Relaxed surfaces of NiSnAu (P63/mmc)

Miller indices refer to the conventional cell with roughly a = 4.6 Å, c = 5.6 Å. A slab's termination, or an adsorbate's site, needn't be the most stable one. Unless it was free, the lattice is the bulk crystal's, which may come from another functional.

A (21-31) slab (32 Au, 32 Ni and 32 Sn atoms), relaxed in r2SCAN with the first 34 atoms held:
96
Lattice="9.7357 0 0 -0.1837 14.5667 0 0 0 25.8463" pbc="T T F"
Au 6.766 1.067 10.875
Au 6.674 8.351 10.875
Sn 4.531 6.891 11.357
Sn 4.439 14.175 11.357
Ni 1.561 6.527 11.477
Ni 1.47 13.81 11.477
Sn 8.327 6.162 11.598
Sn 8.236 13.445 11.598
Au 6.184 4.702 12.08
Au 6.092 11.986 12.08
Ni 3.215 4.338 12.2
Ni 3.123 11.621 12.2
Au 0.245 3.973 12.321
Au 0.153 11.256 12.321
Sn 7.838 2.513 12.803
Sn 7.746 9.797 12.803
Ni 4.868 2.149 12.923
Ni 4.776 9.432 12.923
Sn 1.898 1.784 13.044
Sn 1.806 9.067 13.044
Au 9.491 0.324 13.526
Au 9.399 7.608 13.526
Ni 6.429 7.243 13.646
Ni 6.337 14.526 13.646
Au 3.46 6.878 13.767
Au 3.368 14.161 13.767
Sn 1.316 5.419 14.248
Sn 1.225 12.702 14.248
Ni 8.082 5.054 14.369
Ni 7.991 12.337 14.369
Sn 5.113 4.689 14.489
Sn 5.021 11.972 14.489
Au 2.97 3.23 14.971
Au 2.878 10.513 14.971
Sn 2.684 0.399 7.579
Sn 2.657 7.918 7.607
Ni 1.36 12.593 7.793
Sn 7.214 0.885 8.095
Sn 8.417 4.928 8.107
Sn 8.45 12.205 8.059
Sn 7.434 8.282 8.215
Au 4.107 12.854 8.348
Ni 3.292 2.978 8.44
Au 4.269 5.679 8.357
Ni 3.175 10.374 8.416
Au 6.047 10.779 8.367
Au 6.062 3.476 8.461
Au 0.077 0.025 8.763
Au 0.162 9.982 8.808
Au 0.25 2.847 8.994
Au 0.251 7.057 8.98
Ni 4.791 8.196 9.043
Ni 4.789 0.859 9.068
Ni 6.575 5.984 9.609
Ni 6.477 13.226 9.551
Sn 1.967 4.826 9.677
Sn 1.827 11.85 10.026
Au 2.274 1.273 10.204
Au 2.276 8.64 10.306
Ni 7.985 3.738 10.427
Ni 7.954 11.031 10.386
Sn 4.526 10.303 10.531
Sn 4.502 2.964 10.583
Ni 9.464 1.324 11.077
Ni 9.379 8.691 11.067
Ni 0.264 2.889 14.779
Ni 0.18 10.256 14.769
Sn 5.118 1.278 15.315
Sn 5.142 8.616 15.263
Ni 1.659 7.842 15.419
Ni 1.69 0.549 15.461
Au 7.368 2.94 15.54
Au 7.37 10.308 15.642
Sn 7.633 14.297 15.82
Ni 3.069 5.597 16.237
Sn 7.677 6.754 16.169
Ni 2.983 12.921 16.296
Ni 4.853 3.385 16.803
Ni 4.855 10.721 16.778
Au 9.392 4.523 16.866
Au 9.393 8.733 16.853
Au 9.482 1.598 17.039
Au 9.567 11.555 17.083
Ni 6.469 1.206 17.43
Au 3.582 8.105 17.385
Ni 6.351 8.602 17.407
Au 3.597 0.802 17.479
Au 5.375 5.902 17.489
Au 5.353 13.293 17.498
Sn 2.21 3.298 17.631
Sn 1.227 6.653 17.74
Sn 2.43 10.695 17.751
Sn 1.01 13.942 17.788
Ni 8.1 13.554 18.053
Sn 6.986 3.663 18.24
Sn 6.959 11.182 18.268

A (21-31) slab (16 Au, 16 Ni and 16 Sn atoms), relaxed in r2SCAN with the first 18 atoms held:
48
Lattice="7.2839 0 0 0.1228 9.735 0 0 0 25.7259" pbc="T T F"
Ni 5.852 0.018 10.754
Au 6.302 6.779 10.875
Sn 0.45 4.618 11.357
Ni 0.778 1.644 11.477
Sn 1.228 8.404 11.598
Au 2.66 6.243 12.08
Ni 2.987 3.269 12.2
Au 3.315 0.295 12.321
Sn 4.87 7.869 12.803
Ni 5.197 4.895 12.923
Sn 5.524 1.921 13.044
Au 7.079 9.494 13.526
Ni 0.123 6.52 13.646
Au 0.45 3.546 13.767
Sn 1.882 1.385 14.248
Ni 2.333 8.146 14.369
Sn 2.66 5.172 14.489
Au 4.092 3.01 14.971
Sn 6.866 2.797 7.446
Ni 1.91 1.524 7.758
Sn 6.435 7.256 8.102
Sn 2.347 8.622 8.178
Au 1.795 4.288 8.256
Au 7.059 0.131 8.379
Ni 4.328 3.325 8.374
Au 3.831 6.232 8.434
Au 4.339 0.525 8.707
Ni 6.512 4.858 9.01
Ni 1.395 6.611 9.572
Sn 2.617 2.154 9.976
Au 6.146 2.438 10.12
Ni 3.69 8.148 10.396
Sn 4.382 4.62 10.535
Ni 4.37 0.299 14.738
Sn 6.044 5.192 15.262
Ni 6.737 1.749 15.433
Au 4.449 7.451 15.571
Ni 1.72 3.134 16.238
Sn 0.566 7.851 16.162
Ni 3.963 4.88 16.809
Au 2.868 9.461 16.863
Au 5.822 9.582 16.949
Au 6.532 3.679 17.424
Au 1.452 5.482 17.445
Ni 6.137 6.392 17.393
Sn 4.016 2.27 17.637
Sn 0.649 1.293 17.753
Sn 3.686 7.019 18.226

A (10-11) slab (20 Au, 20 Ni and 20 Sn atoms), relaxed in r2SCAN with the first 30 atoms held:
60
Lattice="7.2839 0 0 -2.8645 8.6748 0 0 0 30.5048" pbc="T T F"
Sn 6.302 2.081 12.007
Sn 4.87 6.418 12.007
Ni 3.765 3.648 12.278
Ni 2.333 7.986 12.278
Sn 2.66 0.878 12.548
Sn 1.228 5.216 12.548
Au 1.228 2.811 13.63
Au -0.205 7.148 13.63
Ni 0.123 0.041 13.9
Ni -1.309 4.378 13.9
Au 4.87 1.608 14.171
Au 3.437 5.945 14.171
Sn 3.437 3.54 15.252
Sn 2.005 7.878 15.252
Ni 2.333 0.77 15.523
Ni 0.9 5.108 15.523
Sn -0.205 2.338 15.793
Sn -1.637 6.675 15.793
Au 5.647 4.27 16.875
Au 4.215 8.607 16.875
Ni 4.542 1.5 17.145
Ni 3.11 5.837 17.145
Au 2.005 3.067 17.416
Au 0.573 7.405 17.416
Sn 2.005 0.662 18.497
Sn 0.573 5 18.497
Ni -0.532 2.23 18.768
Ni -1.964 6.567 18.768
Sn 4.215 3.797 19.038
Sn 2.783 8.134 19.038
Au 1.637 7.192 6.889
Sn 1.803 4.429 7.563
Au 6.796 0.128 7.876
Ni 3.645 6.12 7.942
Ni 4.253 0.76 8.15
Sn -0.688 7.864 8.164
Sn 5.134 4.024 8.317
Au 1.76 1.888 8.499
Ni -0.679 2.291 9.416
Ni -1.968 6.312 9.594
Sn 2.278 7.711 9.801
Au 0.143 4.833 9.858
Au 4.05 2.185 10.211
Au 3.03 4.961 10.222
Au 0.608 0.204 10.674
Ni 1.494 2.794 10.998
Ni 0.025 7.293 10.982
Ni 1.684 2.89 19.928
Ni 0.302 7.732 20.121
Au 2.602 5.547 20.304
Au 4.376 1.504 20.48
Au -0.817 5.56 20.915
Au -2.285 8.593 20.884
Sn -0.483 2.667 21.386
Ni 4.521 3.964 21.549
Ni 2.355 7.866 21.578
Au 2.236 3.105 22.404
Sn 2.925 0.328 22.495
Sn 4.35 6.429 22.498
Sn 1.248 5.771 22.776

A (11-23) slab (32 Au, 32 Ni and 32 Sn atoms), relaxed in r2SCAN with the first 32 atoms held:
96
Lattice="9.7357 0 0 3.3065 14.4582 0 0 0 25.9332" pbc="T T F"
Ni 4.96 6.535 11.146
Ni 11.481 13.764 11.146
Au 3.062 4.248 11.51
Sn 1.99 6.657 11.51
Au 9.583 11.477 11.51
Sn 8.511 13.886 11.51
Ni 9.828 4.37 11.874
Ni 6.613 11.599 11.874
Sn 7.929 2.083 12.238
Au 6.858 4.493 12.238
Sn 4.715 9.312 12.238
Au 3.643 11.722 12.238
Ni 4.96 2.205 12.602
Ni 11.481 9.435 12.602
Sn 1.99 2.328 12.967
Au 9.583 7.147 12.967
Sn 8.511 9.557 12.967
Au 6.368 14.376 12.967
Ni 0.092 0.041 13.331
Ni 6.613 7.27 13.331
Au 6.858 0.163 13.695
Sn 4.715 4.983 13.695
Au 3.643 7.392 13.695
Sn 11.236 12.212 13.695
Ni 1.745 5.105 14.059
Ni 8.266 12.334 14.059
Au 9.583 2.818 14.423
Sn 8.511 5.228 14.423
Au 6.368 10.047 14.423
Sn 5.297 12.457 14.423
Ni 6.613 2.941 14.787
Ni 3.398 10.17 14.787
Sn 2.831 8.106 7.43
Sn 5.945 0.596 7.606
Sn 4.48 12.794 7.672
Sn 9.215 2.722 7.828
Au 5.88 10.041 7.98
Ni 6.722 2.991 8.145
Ni 3.431 10.486 8.144
Sn 2.027 4.277 8.194
Au 3.701 2.103 8.356
Au 7.895 5.395 8.382
Au 10.38 9.528 8.445
Sn 5.65 7.366 8.473
Ni 1.457 0.706 8.584
Sn 8.253 11.184 8.573
Au 8.574 0.165 8.697
Au 10.408 6.65 8.788
Ni 8.167 8.049 8.78
Au 6.915 13.646 9.005
Ni 3.348 6.262 9.26
Ni 9.615 13.242 9.347
Sn 5.176 4.392 9.557
Sn 11.716 11.785 9.573
Ni 4.956 11.594 9.955
Au 0.906 2.666 10.228
Ni 8.106 3.502 10.153
Au 2.879 8.961 10.227
Au 5.963 1.719 10.262
Au 6.977 9.533 10.562
Ni 3.153 1.329 10.78
Ni 9.716 8.565 10.773
Sn 4.362 14.055 10.83
Sn 7.676 6.746 10.895
Sn 11.085 8.601 15.007
Ni 1.867 0.745 15.127
Au 3.99 2.653 15.06
Ni 8.415 8.037 15.13
Sn 8.048 14.451 15.563
Au 6.096 6.57 15.66
Au 12.818 13.587 15.724
Ni 3.535 5.651 15.838
Ni 10.1 12.869 15.788
Au 8.634 10.637 15.88
Sn 1.293 4.724 16.495
Ni 8.57 4.006 16.647
Ni 4.561 11.482 16.716
Sn 4.597 8.906 16.795
Sn 8.759 1.456 16.921
Sn 11.73 11.058 17.071
Ni 10.059 9.086 17.234
Au 1.637 2.161 17.317
Au 9.323 6.631 17.334
Au 5.891 13.866 17.347
Au 6.368 2.742 17.353
Au 2.31 7.413 17.408
Ni 4.094 1.504 17.49
Au 7.319 8.535 17.495
Ni 4.704 6.473 17.804
Ni 11.227 13.707 17.802
Sn 3.954 4.043 17.869
Sn 6.751 11.21 17.984
Sn 6.98 5.437 18.09
Au 9.288 12.045 18.216
Sn 5.799 0.232 18.754
Sn 3.721 13.072 18.756
